Relaxed surfaces of Th2Fe2I (P63/mmc)

Miller indices refer to the conventional cell with roughly a = 4.0 Å, c = 17.4 Å. A slab's termination, or an adsorbate's site, needn't be the most stable one. Unless it was free, the lattice is the bulk crystal's, which may come from another functional.

A (0001) slab (4 Fe, 2 I and 4 Th atoms, net moment 0.8 μB), relaxed in r2SCAN with the first 4 atoms held:
10
Lattice="4.1463 0 0 -2.0731 3.5908 0 0 0 30.6898" pbc="T T F"
I 0 2.394 14.021
Th 0 0 16.668
Fe 2.073 1.197 18.398
Fe 0 2.394 18.503
Th 0 0 7.849
Fe 2.073 1.197 9.612
Fe 0 2.394 9.568
Th 0 0 11.376
Th 0 0 20.328
I 2.073 1.197 22.651

A (10-10) slab (12 Fe, 6 I and 12 Th atoms), relaxed in r2SCAN:
30
Lattice="4.1463 0 0 0 17.7169 0 0 0 25.1954" pbc="T T F"
I 0 13.288 7.813
Fe 0 8.905 7.891
Fe 0 17.67 7.891
Th 2.073 10.746 9.041
Th 2.073 15.83 9.041
Th 2.073 1.609 9.15
Th 2.073 7.249 9.15
I 0 4.429 9.878
Fe 0 9.094 10.193
Fe 0 17.482 10.193
Fe 2.073 8.941 11.418
Fe 2.073 17.634 11.418
I 2.073 13.288 11.52
Th 0 1.79 12.522
Th 0 7.069 12.522
Th 0 10.648 12.673
Th 0 15.927 12.673
I 2.073 4.429 13.675
Fe 2.073 0.083 13.777
Fe 2.073 8.775 13.777
Fe 0 0.235 15.003
Fe 0 8.623 15.003
I 0 13.288 15.318
Th 2.073 10.468 16.046
Th 2.073 16.108 16.046
Th 2.073 1.887 16.154
Th 2.073 6.971 16.154
Fe 0 0.047 17.304
Fe 0 8.812 17.304
I 0 4.429 17.382

A (0001) slab (8 Fe, 4 I and 8 Th atoms), relaxed in r2SCAN:
20
Lattice="4.1463 0 0 0 7.1816 0 0 0 33.3369" pbc="T T F"
I 2.073 5.997 8.02
Th 0 7.175 10.447
Th 2.073 3.614 10.453
Fe 0 4.801 12.11
Fe 2.073 1.183 12.241
Fe 0 2.4 12.241
Fe 2.073 5.972 12.387
Th 0 0.021 14.041
Th 2.073 3.557 14.01
I 0 4.78 16.635
I 2.073 1.189 16.701
Th 2.073 3.611 19.296
Th 0 7.148 19.326
Fe 0 2.382 20.949
Fe 0 4.773 21.096
Fe 2.073 5.991 21.095
Fe 2.073 1.21 21.227
Th 0 0.023 22.884
Th 2.073 3.584 22.89
I 0 2.406 25.317

A (10-13) slab (16 Fe, 8 I and 16 Th atoms, net moment 4.7 μB), relaxed in r2SCAN:
40
Lattice="4.1463 0 0 2.0731 20.7348 0 0 0 26.8157" pbc="T T F"
Fe 2.073 19.464 7.813
Th 4.146 17.32 8.049
Th 2.073 10.765 8.395
I 4.146 13.844 8.404
Fe 4.146 9.252 8.841
I 2.073 3.368 8.984
Fe 2.073 8.209 9.367
Th 4.146 6.132 9.475
Th 4.146 20.377 9.716
Fe 2.073 18.296 9.806
Fe 4.146 17.584 10.845
Th 2.073 15.463 10.89
Fe 2.073 7.036 11.446
Th 4.146 9.137 11.477
I 2.073 11.992 11.602
I 4.146 1.317 11.995
Th 2.073 4.223 12.383
Fe 4.146 6.278 12.365
Th 2.073 18.532 12.736
Fe 4.146 16.278 12.834
Fe 2.073 15.864 13.982
Th 4.146 13.61 14.08
Th 2.073 7.184 14.433
Fe 4.146 5.13 14.451
I 4.146 10.09 14.821
I 4.146 20.15 15.214
Th 4.146 2.27 15.339
Fe 2.073 4.371 15.37
Th 4.146 16.679 15.926
Fe 2.073 14.558 15.971
Fe 4.146 13.846 17.009
Th 2.073 11.766 17.1
Th 4.146 5.275 17.341
Fe 2.073 3.198 17.449
I 2.073 8.04 17.832
Fe 4.146 2.155 17.975
Th 2.073 0.642 18.421
I 2.073 18.298 18.411
Th 2.073 14.822 18.767
Fe 4.146 12.678 19.003

A (11-22) slab (24 Fe, 12 I and 24 Th atoms), relaxed in r2SCAN:
60
Lattice="7.1816 0 0 0 18.1956 0 0 0 28.5438" pbc="T T F"
Th 7.109 15.516 8.079
Fe 2.327 17 8.256
Fe 4.794 17.373 8.356
Th 0.085 0.672 8.81
I 2.28 3.393 9.15
I 1.138 12.518 9.135
Th 3.543 15.025 9.893
Th 0.09 5.995 9.998
Fe 4.869 7.54 10.225
Fe 2.387 7.875 10.325
Fe 5.962 16.677 10.254
Fe 1.195 16.9 10.297
Th 3.588 0.341 10.637
Th 0.015 9.399 10.736
I 5.974 2.901 11.187
I 4.794 12 11.221
Th 3.631 5.486 11.777
Th 7.159 14.533 11.904
Fe 1.227 7.067 12.166
Fe 6.011 7.404 12.245
Fe 2.388 16.256 12.278
Fe 4.792 16.355 12.314
Th 3.603 8.995 12.608
Th 0.013 18.014 12.739
I 2.388 2.427 13.266
I 1.192 11.518 13.262
Th 3.592 14.076 13.845
Th 0.002 5.004 13.871
Fe 4.802 6.723 14.214
Fe 2.396 6.819 14.236
Fe 1.21 15.85 14.331
Fe 5.986 15.752 14.309
Th 0.002 8.496 14.699
Th 3.593 17.568 14.673
I 5.979 1.95 15.279
I 4.783 11.054 15.283
Th 3.605 4.558 15.805
Th 0.012 13.577 15.936
Fe 1.201 6.216 16.23
Fe 5.979 6.316 16.266
Fe 2.42 15.169 16.3
Fe 4.817 15.506 16.378
Th 3.569 8.039 16.64
Th 0.04 17.086 16.768
I 1.204 10.572 17.323
I 2.383 1.476 17.357
Th 3.606 13.173 17.808
Th 7.179 4.036 17.907
Fe 4.786 5.672 18.247
Fe 5.977 14.697 18.219
Fe 2.371 5.897 18.291
Fe 1.278 15.032 18.319
Th 3.681 16.577 18.547
Th 7.133 7.548 18.652
I 5.871 0.985 19.395
I 4.729 10.055 19.41
Th 3.675 3.705 19.734
Fe 1.203 5.2 20.188
Fe 5.917 5.572 20.288
Th 3.518 7.057 20.466

A (10-12) slab (16 Fe, 8 I and 16 Th atoms, net moment 0.6 μB), relaxed in r2SCAN:
40
Lattice="4.1463 0 0 0 19.1171 0 0 0 27.8611" pbc="T T F"
Fe 2.073 8.519 7.886
Fe 0 18.286 7.92
I 2.073 3.73 8.37
Th 0 6.49 8.418
Th 2.073 16.203 8.45
I 2.073 12.778 9.303
Th 0 9.842 9.569
Th 2.073 0.336 9.688
Fe 2.073 7.951 10.098
Fe 0 17.414 10.061
Fe 0 7.226 11.112
Fe 2.073 16.853 11.183
Th 0 14.765 11.543
Th 2.073 5.2 11.604
I 0 2.335 11.753
I 0 11.434 12.756
Th 2.073 8.526 12.932
Th 0 18.084 12.919
Fe 2.073 15.855 13.335
Fe 0 6.46 13.378
Fe 2.073 5.913 14.484
Fe 0 15.634 14.526
Th 0 3.846 14.929
Th 2.073 13.406 14.943
I 2.073 0.938 15.105
I 2.073 10.038 16.108
Th 0 7.172 16.257
Th 2.073 16.724 16.318
Fe 2.073 5.146 16.749
Fe 0 14.637 16.678
Fe 0 4.421 17.763
Fe 2.073 14.076 17.8
Th 0 12.036 18.173
Th 2.073 2.531 18.292
I 0 18.711 18.559
Th 2.073 5.883 19.443
Th 0 15.287 19.411
I 0 8.643 19.491
Fe 2.073 13.204 19.941
Fe 0 3.854 19.975

A (20-23) slab (28 Fe, 14 I and 28 Th atoms, net moment 0.4 μB), relaxed in r2SCAN with the first 30 atoms held:
70
Lattice="4.1463 0 0 2.0731 37.0351 0 0 0 29.0759" pbc="T T F"
Th 2.073 9.136 12.035
Fe 2.073 25.725 12.074
Fe 4.146 7.133 12.677
Th 4.146 23.721 12.716
Th 2.073 36.651 12.894
Fe 4.146 16.305 12.963
I 2.073 20.84 13.091
I 2.073 30.012 13.378
Fe 4.146 34.548 13.506
Th 2.073 14.201 13.575
Fe 2.073 6.685 13.792
Th 4.146 27.131 13.753
Th 4.146 4.681 14.434
Fe 2.073 25.128 14.395
Th 2.073 17.611 14.612
Fe 2.073 34.3 14.681
I 2.073 1.801 14.809
I 2.073 10.972 15.095
Fe 4.146 15.508 15.223
Th 4.146 32.197 15.293
Th 4.146 8.092 15.471
Fe 4.146 24.68 15.51
Fe 2.073 6.088 16.113
Th 2.073 22.677 16.152
Th 4.146 35.607 16.329
Fe 2.073 15.26 16.399
I 4.146 19.796 16.527
I 4.146 28.968 16.813
Fe 2.073 33.504 16.941
Th 4.146 13.157 17.01
Fe 2.074 36.279 7.908
Th 4.146 34.259 8.607
Fe 4.146 26.659 8.712
Th 2.073 24.69 9.449
Th 2.074 0.546 9.595
Fe 2.073 17.378 9.579
I 4.146 21.934 9.616
I 4.147 30.98 9.773
Fe 2.073 35.699 10.136
Th 4.146 15.331 10.274
Th 2.073 28.127 10.287
Fe 4.146 7.773 10.44
Fe 4.146 26.282 10.97
Th 2.073 5.786 11.128
I 4.146 2.93 11.175
Th 4.147 18.685 11.215
Fe 4.146 35.129 11.228
I 4.147 12.023 11.505
Fe 2.073 16.561 11.738
Th 2.073 33.186 11.839
Fe 4.146 5.484 17.204
Th 2.073 26.096 17.193
Fe 4.146 24.123 17.847
Th 2.073 3.652 17.896
Th 4.146 16.561 17.996
Fe 4.146 33.194 18.142
I 4.146 0.753 18.379
I 4.146 9.845 18.559
Fe 2.073 14.485 18.578
Th 2.073 7.084 18.741
Th 2.072 31.114 18.689
Fe 2.073 23.466 18.912
Fe 4.146 5.114 19.462
Th 4.146 21.586 19.579
Th 2.073 34.477 19.598
I 2.073 18.714 19.93
I 2.073 27.806 20.288
Fe 4.146 32.435 20.318
Th 4.146 25.042 20.471
Fe 2.073 23.052 21.154

A (11-20) slab (24 Fe, 12 I and 24 Th atoms), relaxed in r2SCAN:
60
Lattice="7.1816 0 0 0 17.7169 0 0 0 25.9857" pbc="T T F"
I 2.286 4.43 7.737
I 4.896 13.287 7.737
Fe 4.825 0.186 7.876
Fe 4.825 8.673 7.877
Fe 2.356 9.044 7.877
Fe 2.356 17.531 7.876
Th 0.081 1.726 8.005
Th 0.081 7.134 8.004
Th 7.1 10.583 8.004
Th 7.1 15.991 8.005
Th 3.602 1.803 9.845
I 5.977 4.43 9.846
Th 3.602 7.056 9.845
Th 3.579 10.661 9.845
I 1.205 13.287 9.846
Th 3.579 15.913 9.845
Fe 1.204 0.16 9.877
Fe 1.204 8.698 9.877
Fe 5.978 9.019 9.877
Fe 5.978 17.557 9.877
Fe 4.792 0.049 11.947
Fe 4.792 8.81 11.947
Fe 2.389 8.907 11.947
Fe 2.39 17.668 11.947
Th 0.003 1.787 12.008
I 2.386 4.429 11.958
Th 0.003 7.072 12.008
Th 7.178 10.645 12.008
I 4.796 13.288 11.958
Th 7.178 15.93 12.008
Fe 1.201 0.049 14.038
Th 3.594 1.787 13.978
I 5.977 4.429 14.027
Th 3.594 7.072 13.977
Fe 1.201 8.81 14.039
Fe 5.98 8.907 14.039
Th 3.587 10.645 13.977
I 1.205 13.288 14.027
Th 3.588 15.93 13.978
Fe 5.98 17.668 14.038
Fe 4.795 0.16 16.109
Th 0.011 1.803 16.141
I 2.386 4.43 16.14
Th 0.012 7.056 16.141
Fe 4.795 8.698 16.109
Fe 2.387 9.019 16.109
Th 7.17 10.661 16.141
I 4.796 13.287 16.14
Th 7.17 15.913 16.141
Fe 2.387 17.557 16.109
Th 3.672 1.726 17.981
Th 3.672 7.134 17.982
Th 3.51 10.583 17.982
Th 3.509 15.991 17.981
Fe 1.235 0.186 18.11
Fe 1.235 8.673 18.109
Fe 5.947 9.044 18.109
Fe 5.947 17.531 18.11
I 5.876 4.43 18.249
I 1.305 13.287 18.249

A (10-11) slab (16 Fe, 8 I and 16 Th atoms, net moment 0.1 μB), relaxed in r2SCAN with the first 15 atoms held:
40
Lattice="4.1463 0 0 2.0731 18.0771 0 0 0 30.2835" pbc="T T F"
Th 4.146 0.32 12.846
Fe 2.073 7.442 13.068
Fe 4.146 16.362 13.655
Th 4.146 5.509 13.898
I 2.073 11.834 13.958
I 2.073 2.677 14.545
Th 4.146 9.002 14.606
Fe 2.073 16.226 14.848
Fe 2.073 7.069 15.435
Th 4.146 14.191 15.657
Th 4.146 17.684 16.365
Fe 4.146 6.729 16.587
Fe 2.073 15.648 17.174
Th 2.073 4.796 17.417
I 4.146 11.121 17.478
Fe 2.073 17.603 7.905
Th 4.146 15.65 8.785
Th 2.073 0.96 9.475
Fe 4.146 8.195 9.623
Fe 2.073 17.191 10.174
I 4.146 12.501 10.265
Th 2.073 6.312 10.502
I 4.146 3.479 10.829
Th 2.073 9.737 11.091
Fe 4.146 16.758 11.332
Fe 4.146 7.904 11.91
Th 2.073 14.865 12.115
I 4.146 1.974 18.044
Th 2.073 8.309 18.124
Fe 4.146 15.609 18.423
Fe 4.146 6.413 18.965
Th 2.073 13.522 19.126
Th 2.073 16.996 19.876
Fe 2.073 5.861 20.085
Fe 4.146 14.962 20.622
Th 4.146 4.059 20.93
I 2.073 10.314 21.036
Th 4.146 7.587 21.487
I 2.073 1.252 21.566
Fe 2.073 5.67 22.357

A (11-23) slab (24 Fe, 12 I and 24 Th atoms, net moment 0.1 μB), relaxed in r2SCAN with the first 23 atoms held:
60
Lattice="7.1816 0 0 3.5908 18.7769 0 0 0 27.5592" pbc="T T F"
Th 7.182 13.662 11.722
I 2.394 1.432 11.823
Th 3.591 7.98 11.925
Fe 9.575 15.294 12.295
Fe 4.788 15.393 12.33
Th 7.182 3.93 12.7
I 8.379 10.478 12.802
Th 7.182 17.025 12.903
Fe 4.788 5.562 13.273
Fe 2.394 5.661 13.308
Th 3.591 12.975 13.678
I 5.985 0.746 13.78
Th 7.182 7.293 13.881
Fe 5.985 14.608 14.251
Fe 8.379 14.706 14.286
Th 3.591 3.243 14.656
I 4.788 9.791 14.758
Th 3.591 16.338 14.859
Fe 1.197 4.876 15.229
Fe 5.985 4.974 15.264
Th 7.182 12.289 15.634
I 2.394 0.059 15.736
Th 3.591 6.606 15.837
I 2.417 2.866 7.978
Th 7.145 15.098 8.043
Fe 9.486 16.575 8.386
Fe 4.784 16.885 8.542
I 8.312 11.972 8.788
Th 7.296 5.27 8.977
Th 7.14 18.409 9.083
Fe 4.872 6.817 9.366
Fe 2.395 7.146 9.512
Th 3.542 14.364 9.805
I 5.992 2.134 9.86
Th 7.192 8.593 10.079
Fe 5.959 15.969 10.319
Fe 8.373 16.213 10.391
Th 3.645 4.577 10.687
I 4.794 11.181 10.824
Th 3.585 17.771 10.935
Fe 1.235 6.149 11.257
Fe 6.004 6.433 11.356
Fe 9.58 13.852 16.206
Fe 4.812 14.003 16.252
Th 7.175 2.543 16.641
I 8.385 9.093 16.724
Th 7.214 15.651 16.786
Fe 4.788 4.165 17.187
Fe 2.363 4.31 17.236
Th 3.584 11.65 17.478
Th 7.139 5.951 17.763
I 9.52 18.124 17.872
Fe 5.989 13.145 18.071
Fe 8.467 13.475 18.214
Th 3.654 2.019 18.431
Th 3.67 14.931 18.54
I 4.728 8.36 18.772
Fe 1.193 3.434 19.056
Fe 5.916 3.798 19.199
Th 3.521 5.268 19.52
